Relaxed structures from a DFT study of these cases:
- tricarbonyl(trimethylenemethane)ruthenium adsorbed on a full inhibitor layer of benzotriazole (bound by benzotriazole + OH* → C6H4N3* + H2O; 2.1 per nm²) on amorphous SiO2 with 4.1 OH per nm²
- the reaction [C6H4N3]* + Ru(tmm)(CO)3 → [C6H4N3]Ru(tmm)(CO)2* + CO (Ru(tmm)(CO)3 = tricarbonyl(trimethylenemethane)ruthenium) at a full inhibitor layer of benzotriazole (bound by benzotriazole + OH* → C6H4N3* + H2O; 2.1 per nm²) on amorphous SiO2 with 4.1 OH per nm²
- the reaction O-H* + Ru(tmm)(CO)3 → O-Ru(CO)3(tmm·H)* (Ru(tmm)(CO)3 = tricarbonyl(trimethylenemethane)ruthenium) at a full inhibitor layer of benzotriazole (bound by benzotriazole + OH* → C6H4N3* + H2O; 2.1 per nm²) on amorphous SiO2 with 4.1 OH per nm²
- the reaction Ru(tmm)(CO)3 → Ru(tmm)(CO)2* + CO (Ru(tmm)(CO)3 = tricarbonyl(trimethylenemethane)ruthenium) at a full inhibitor layer of benzotriazole (bound by benzotriazole + OH* → C6H4N3* + H2O; 2.1 per nm²) on amorphous SiO2 with 4.1 OH per nm²
- tricarbonyl(trimethylenemethane)ruthenium adsorbed on a full inhibitor layer of benzotriazole (bound by benzotriazole + OH* → C6H4N3* + H2O; 2.1 per nm²), less one molecule per cell, on amorphous SiO2 with 4.1 OH per nm²
- the reaction O-H* + Ru(tmm)(CO)3 → O-Ru(CO)3(tmm·H)* (Ru(tmm)(CO)3 = tricarbonyl(trimethylenemethane)ruthenium) at a full inhibitor layer of benzotriazole (bound by benzotriazole + OH* → C6H4N3* + H2O; 2.1 per nm²), less one molecule per cell, on amorphous SiO2 with 4.1 OH per nm²
- the reaction [C6H4N3]* + Ru(tmm)(CO)3 → [C6H4N3]Ru(tmm)(CO)2* + CO (Ru(tmm)(CO)3 = tricarbonyl(trimethylenemethane)ruthenium) at a full inhibitor layer of benzotriazole (bound by benzotriazole + OH* → C6H4N3* + H2O; 2.1 per nm²), less one molecule per cell, on amorphous SiO2 with 4.1 OH per nm²
- the reaction Ru(tmm)(CO)3 → Ru(tmm)(CO)2* + CO (Ru(tmm)(CO)3 = tricarbonyl(trimethylenemethane)ruthenium) at a full inhibitor layer of benzotriazole (bound by benzotriazole + OH* → C6H4N3* + H2O; 2.1 per nm²), less one molecule per cell, on amorphous SiO2 with 4.1 OH per nm²

They can include metastable forms and reference structures, such as a clean host or a free molecule. Learned potentials proposed many of the starting structures, and made any amorphous part.

A slab (C19H24N6O61RuSi29), relaxed in r2SCAN+rVV10 with the first 34 atoms held:
140
Lattice="12.0481 0 0 -0.1842 12.0409 0 0 0 30" pbc="T T F"
H 6.495 8.504 6
H 1.397 2.37 6.221
H 5.891 4.253 6.189
H 11.44 11.547 6.235
O 0.269 11.591 6.618
O 0.771 2.226 6.933
O 8.161 3.645 7.092
H 10.633 4.226 7.212
Si 6.606 3.958 7.436
Si 6.571 8.685 7.449
Si 0.771 0.764 7.654
O 7.192 10.182 7.744
H 2.94 4.14 7.884
Si 9.444 3.98 8.027
O 5.941 2.668 8.148
O 7.549 7.546 8.092
O 5.076 8.57 8.086
O 2.237 0.405 8.21
O 6.488 5.182 8.481
O 9.145 0.083 8.704
O 11.695 0.874 8.784
O 9.067 5.368 8.81
O 3.884 10.753 8.875
O 9.703 2.679 8.951
Si 7.654 6.183 8.968
Si 7.948 10.878 9.001
Si 3.326 0.06 9.346
Si 10.2 1.178 9.301
Si 4.285 9.267 9.312
O 8.806 9.659 9.647
O 2.968 8.441 9.835
O 6.863 11.426 10.101
O 5.329 9.28 10.562
O 2.308 11.819 10.685
Si 3.005 4.287 9.334
O 2.984 5.882 9.488
O 4.473 1.163 9.66
Si 5.369 2.513 9.674
O 4.378 3.742 9.99
O 1.789 3.575 10.146
O 7.284 6.453 10.514
Si 2.844 7.028 10.585
O 6.53 2.617 10.823
O 10.34 1.093 10.905
Si 9.207 9.457 11.203
O 1.405 6.829 11.312
O 10.714 9.945 11.426
O 11.727 3.266 11.6
O 4.134 7.034 11.583
Si 1.298 3.314 11.67
O 9.001 7.943 11.717
Si 7.111 11.464 11.715
O 9.041 3.151 11.823
Si 10.453 2.338 11.946
Si 7.644 7.09 11.942
Si 4.962 8.406 11.916
Si 7.594 2.423 12.043
Si 1.997 0.294 12.132
O 7.938 0.846 12.087
O 8.199 10.348 12.08
O 1.961 1.928 12.226
O 0.309 11.812 12.297
O 6.402 7.976 12.517
O 1.713 4.593 12.614
Si 11.444 10.568 12.723
O 5.877 11.251 12.74
Si 1.179 6.133 12.765
O 3.966 9.255 12.857
O 7.93 5.936 13.036
O 0.314 9.352 13.262
O 2.745 11.629 13.256
O 10.744 1.76 13.429
O 11.728 6.135 13.386
O 7.103 2.779 13.547
O 10.317 11.166 13.747
O 1.958 7.171 13.766
Si 3.364 10.296 13.944
Si 1.173 8.501 14.338
Si 10.218 0.585 14.4
Si 5.979 11.257 14.398
Si 8.562 5.893 14.507
O 9.696 7.016 14.741
O 6.246 0.725 14.915
O 8.77 1.023 14.891
Si 7.369 1.885 14.913
O 9.101 4.428 14.892
Si 11.27 6.592 14.912
O 2.293 9.515 14.889
O 4.551 10.715 14.936
H 7.12 9.399 15.012
O 7.189 10.368 14.963
H 0.328 3.261 15.133
H 1.786 4.283 15.078
H 1.916 2.562 15.432
H 9.929 4.471 15.422
O 0.081 7.909 15.38
N 0.532 0.345 15.641
C 1.299 3.454 15.585
N 7.256 6.326 15.654
N 6.728 7.547 15.725
N 11.265 0.487 15.84
O 11.418 5.407 15.957
O 7.206 2.708 16.265
H 7.188 3.684 16.325
N 6.832 5.458 16.571
H 2.981 11.944 16.637
C 5.883 7.475 16.774
C 1.002 0.042 16.864
H 4.955 9.438 16.915
H 2.828 5.107 16.982
N 10.821 0.265 17.077
C 1.23 3.679 17.055
H 11.416 2.637 17.324
C 5.957 6.161 17.311
C 5.035 8.445 17.338
C 2.137 11.889 17.313
C 2.131 4.59 17.63
C 0.158 3.171 17.835
C 11.762 12.024 17.761
Ru -0.006 5.402 17.968
C 0.473 7.281 18.049
O 0.817 8.347 18.252
C 10.186 5.563 18.418
C 5.217 5.791 18.447
C 4.309 8.061 18.438
H 2.463 4.474 18.654
O 9.093 5.66 18.727
C 2.299 11.64 18.654
H 0.335 2.847 18.854
H 5.292 4.793 18.86
H 3.634 8.771 18.9
C 4.408 6.757 18.993
H 3.298 11.498 19.05
C -0.097 11.757 19.129
C 1.198 11.571 19.549
C 0.44 5.264 19.765
H 11.112 11.712 19.81
H 3.82 6.525 19.874
H 1.394 11.367 20.595
O 0.714 5.179 20.874

A slab (C19H24N6O61RuSi29), relaxed in r2SCAN+rVV10 with the first 34 atoms held:
140
Lattice="12.0481 0 0 -0.1842 12.0409 0 0 0 30" pbc="T T F"
H 6.495 8.504 6
H 1.397 2.37 6.221
H 5.891 4.253 6.189
H 11.44 11.547 6.235
O 0.269 11.591 6.618
O 0.771 2.226 6.933
O 8.161 3.645 7.092
H 10.633 4.226 7.212
Si 6.606 3.958 7.436
Si 6.571 8.685 7.449
Si 0.771 0.764 7.654
O 7.192 10.182 7.744
H 2.94 4.14 7.884
Si 9.444 3.98 8.027
O 5.941 2.668 8.148
O 7.549 7.546 8.092
O 5.076 8.57 8.086
O 2.237 0.405 8.21
O 6.488 5.182 8.481
O 9.145 0.083 8.704
O 11.695 0.874 8.784
O 9.067 5.368 8.81
O 3.884 10.753 8.875
O 9.703 2.679 8.951
Si 7.654 6.183 8.968
Si 7.948 10.878 9.001
Si 3.326 0.06 9.346
Si 10.2 1.178 9.301
Si 4.285 9.267 9.312
O 8.806 9.659 9.647
O 2.968 8.441 9.835
O 6.863 11.426 10.101
O 5.329 9.28 10.562
O 2.308 11.819 10.685
Si 3.018 4.297 9.328
O 3.029 5.894 9.456
O 4.472 1.161 9.655
Si 5.365 2.51 9.67
O 4.383 3.742 9.99
O 1.798 3.609 10.147
O 7.292 6.45 10.519
Si 2.856 7.019 10.569
O 6.518 2.6 10.822
O 10.341 1.111 10.902
Si 9.195 9.466 11.213
O 1.412 6.779 11.272
O 10.682 9.985 11.489
O 11.726 3.305 11.551
O 4.134 7.033 11.582
Si 1.299 3.322 11.665
O 9.001 7.948 11.721
Si 7.106 11.473 11.715
O 9.015 3.185 11.76
Si 10.439 2.394 11.896
Si 7.646 7.092 11.947
Si 4.96 8.407 11.916
Si 7.593 2.425 12.029
Si 1.99 0.293 12.133
O 7.947 0.849 12.092
O 8.178 10.346 12.088
O 1.949 1.925 12.196
O 0.308 11.801 12.316
O 6.4 7.975 12.516
O 1.73 4.575 12.639
Si 1.198 6.118 12.743
O 5.865 11.261 12.731
Si 11.405 10.606 12.791
O 3.966 9.255 12.861
O 7.938 5.951 13.053
O 2.738 11.625 13.258
O 10.693 1.859 13.387
O 11.75 6.105 13.368
O 0.213 9.365 13.374
O 7.115 2.78 13.537
O 1.957 7.209 13.702
O 10.332 11.269 13.837
Si 3.357 10.293 13.948
Si 10.254 0.723 14.425
Si 1.151 8.485 14.355
Si 5.979 11.244 14.387
Si 8.585 5.857 14.514
O 9.748 6.946 14.776
O 6.284 0.707 14.906
Si 7.364 1.906 14.916
O 9.088 4.373 14.878
Si 11.318 6.489 14.914
O 2.278 9.508 14.888
O 7.183 10.341 14.944
O 4.549 10.715 14.934
O 8.81 1.115 14.979
H 7.109 9.373 14.974
N 0.688 0.999 15.338
H 9.985 4.392 15.294
O 0.144 7.786 15.423
N 11.464 0.856 15.73
N 7.305 6.296 15.687
N 6.716 7.488 15.707
H 1.79 4.191 15.826
H 2.155 5.937 15.819
H 3.476 1.077 15.913
O 11.45 5.228 15.879
O 7.046 2.73 16.241
H 7.189 3.689 16.355
C 2.199 5.021 16.402
C 1.385 0.816 16.473
H 3.256 4.805 16.599
C 2.771 0.873 16.71
N 6.964 5.464 16.671
C 5.908 7.434 16.786
H 4.889 9.357 16.853
N 11.261 0.578 17.015
C 5.025 8.39 17.32
C 6.066 6.158 17.392
C 0.461 0.551 17.524
H 1.411 7.3 17.637
C 1.548 5.158 17.739
H 1.221 3.049 17.882
C 10.06 6.768 17.885
O 9.313 7.627 17.928
C 3.184 0.652 18.001
C 10.026 3.847 17.991
Ru 11.305 5.306 17.991
O 9.311 2.978 18.145
H 4.243 0.683 18.229
C 1.208 6.433 18.253
C 1.097 3.996 18.392
C 4.341 8.024 18.453
C 5.355 5.802 18.551
C 0.907 0.33 18.84
H 3.648 8.727 18.901
H 5.478 4.827 19.006
C 2.264 0.383 19.051
C 4.506 6.751 19.063
H 1.238 6.612 19.322
H 1.084 3.933 19.474
H 0.206 0.128 19.64
C 11.172 5.381 19.841
H 2.654 0.219 20.049
H 3.939 6.529 19.959
O 11.092 5.444 20.982

A slab (C18H24N6O60RuSi29), relaxed in r2SCAN+rVV10 with the first 34 atoms held:
138
Lattice="12.0481 0 0 -0.1842 12.0409 0 0 0 30" pbc="T T F"
H 6.495 8.504 6
H 1.397 2.37 6.221
H 5.891 4.253 6.189
H 11.44 11.547 6.235
O 0.269 11.591 6.618
O 0.771 2.226 6.933
O 8.161 3.645 7.092
H 10.633 4.226 7.212
Si 6.606 3.958 7.436
Si 6.571 8.685 7.449
Si 0.771 0.764 7.654
O 7.192 10.182 7.744
H 2.94 4.14 7.884
Si 9.444 3.98 8.027
O 5.941 2.668 8.148
O 7.549 7.546 8.092
O 5.076 8.57 8.086
O 2.237 0.405 8.21
O 6.488 5.182 8.481
O 9.145 0.083 8.704
O 11.695 0.874 8.784
O 9.067 5.368 8.81
O 3.884 10.753 8.875
O 9.703 2.679 8.951
Si 7.654 6.183 8.968
Si 7.948 10.878 9.001
Si 3.326 0.06 9.346
Si 10.2 1.178 9.301
Si 4.285 9.267 9.312
O 8.806 9.659 9.647
O 2.968 8.441 9.835
O 6.863 11.426 10.101
O 5.329 9.28 10.562
O 2.308 11.819 10.685
Si 3.015 4.298 9.327
O 3.053 5.896 9.439
O 4.47 1.159 9.652
Si 5.36 2.508 9.666
O 4.373 3.735 9.991
O 1.788 3.631 10.153
O 7.304 6.455 10.52
Si 2.868 7.014 10.555
O 6.508 2.6 10.814
O 10.34 1.11 10.901
O 1.413 6.761 11.233
Si 9.195 9.489 11.22
O 10.668 10.029 11.54
O 11.716 3.297 11.556
O 4.137 7.032 11.578
O 8.995 3.201 11.717
Si 1.288 3.321 11.666
O 9.013 7.968 11.721
Si 7.096 11.485 11.715
Si 10.411 2.404 11.882
Si 7.667 7.097 11.946
Si 4.967 8.404 11.919
Si 7.583 2.435 12.021
Si 1.997 0.292 12.135
O 7.942 0.86 12.09
O 8.166 10.356 12.092
O 1.953 1.926 12.185
O 0.32 11.804 12.381
O 6.405 7.959 12.523
O 1.708 4.574 12.649
Si 1.194 6.126 12.709
O 5.848 11.274 12.719
O 3.976 9.25 12.868
Si 11.387 10.629 12.856
O 8.007 5.964 13.044
O 11.733 6.123 13.324
O 2.748 11.626 13.256
O 10.599 1.889 13.382
O 7.104 2.803 13.519
O 0.146 9.36 13.461
O 1.954 7.218 13.657
O 10.345 11.326 13.917
Si 3.365 10.293 13.951
Si 1.155 8.466 14.368
Si 5.967 11.274 14.379
Si 10.236 0.786 14.478
Si 8.531 5.878 14.556
O 6.263 0.745 14.864
Si 7.333 1.947 14.918
O 8.935 4.365 14.912
Si 11.327 6.462 14.879
O 9.759 6.873 14.891
O 2.271 9.509 14.875
O 7.193 10.395 14.918
O 4.548 10.729 14.933
O 8.79 1.171 15.033
H 7.126 9.434 15.067
N 0.556 1.763 15.198
H 3.27 2.532 15.233
O 0.196 7.689 15.433
H 9.69 4.284 15.516
H 0.088 4.462 15.582
N 7.166 6.393 15.583
N 11.545 1.097 15.685
O 11.478 5.129 15.805
N 6.833 7.656 15.85
H 10.683 9.59 15.84
N 6.295 5.47 15.994
C 1.537 1.533 16.085
C 2.885 1.942 16.057
H 6.79 3.766 16.11
O 7.004 2.814 16.215
H 8.937 9.445 16.374
C 5.66 7.55 16.51
C 5.314 6.173 16.585
C 9.968 9.609 16.649
N 11.778 0.452 16.844
C 1.028 0.718 17.128
C 3.682 1.52 17.09
H 4.735 1.777 17.096
C 4.84 8.536 17.087
H 5.11 9.583 17.061
H 3.861 4.695 17.245
C 4.12 5.745 17.193
H 0.45 9.599 17.535
C 3.314 6.728 17.712
C 3.676 8.101 17.669
C 8.742 0.012 17.808
O 7.623 0.28 17.751
C 10.401 9.246 17.959
H 3.004 8.826 18.113
Ru 10.265 11.306 18.07
C 1.85 0.321 18.197
C 3.162 0.728 18.15
H 2.377 6.457 18.183
C 11.736 9.615 18.307
H 8.383 9.34 18.762
H 3.836 0.433 18.945
C 9.43 9.512 18.987
H 1.277 11.754 19.002
H 0.028 9.44 19.321
C 10.807 0.202 19.672
H 9.715 9.363 20.022
O 10.986 0.689 20.699
